Relaxed crystal structures

Sb2TeSe2 (C2/m), relaxed in r2SCAN+rVV10:
{"group": "C2/m", "cell": {"a": 14.699, "b": 4.103, "c": 9.924, "beta": 96.79}, "sites": [["Sb", "4i", 0.1177, 0, 0.4538], ["Sb", "4i", 0.3011, 0, 0.8629], ["Te", "4i", 0.4777, 0, 0.7174], ["Se", "4i", 0.1314, 0, 0.963], ["Se", "4i", 0.2705, 0, 0.3414]]}

P2TeSe2 (C2/m), relaxed in r2SCAN+rVV10:
{"group": "C2/m", "cell": {"a": 14.238, "b": 3.685, "c": 9.369, "beta": 92.09}, "sites": [["P", "4i", 0.1129, 0, 0.4166], ["P", "4i", 0.294, 0, 0.865], ["Te", "4i", 0.4734, 0, 0.7267], ["Se", "4i", 0.1432, 0, 0.9683], ["Se", "4i", 0.2581, 0, 0.3206]]}

P2TeS2 (C2/m), relaxed in r2SCAN+rVV10:
{"group": "C2/m", "cell": {"a": 14.546, "b": 3.579, "c": 8.916, "beta": 93.32}, "sites": [["P", "4i", 0.1146, 0, 0.4137], ["P", "4i", 0.2943, 0, 0.8708], ["Te", "4i", 0.4765, 0, 0.7341], ["S", "4i", 0.1563, 0, 0.9544], ["S", "4i", 0.245, 0, 0.3153]]}

Sb2TeS2 (C2/m), relaxed in r2SCAN+rVV10:
{"group": "C2/m", "cell": {"a": 16.625, "b": 3.977, "c": 9.083, "beta": 105.41}, "sites": [["Sb", "4i", 0.1186, 0, 0.4527], ["Sb", "4i", 0.3158, 0, 0.8952], ["Te", "4i", 0.4849, 0, 0.7261], ["S", "4i", 0.1662, 0, 0.8915], ["S", "4i", 0.2336, 0, 0.3237]]}

Sb2TeSe2 (C2/m), relaxed in r2SCAN:
{"group": "C2/m", "cell": {"a": 15.263, "b": 4.117, "c": 10.029, "beta": 96.46}, "sites": [["Sb", "4i", 0.1202, 0, 0.4504], ["Sb", "4i", 0.2993, 0, 0.8638], ["Te", "4i", 0.4728, 0, 0.7139], ["Se", "4i", 0.1375, 0, 0.9606], ["Se", "4i", 0.2668, 0, 0.338]]}

As2TeS2 (C2), relaxed in r2SCAN+rVV10:
{"group": "C2", "cell": {"a": 14.761, "b": 3.793, "c": 9.026, "beta": 96.53}, "sites": [["As", "4c", 0.1153, 0, 0.4287], ["As", "4c", 0.2967, 0.0821, 0.8704], ["Te", "4c", 0.4796, 0.0017, 0.7293], ["S", "4c", 0.1515, 1.0079, 0.9442], ["S", "4c", 0.2499, 0.9873, 0.3263]]}
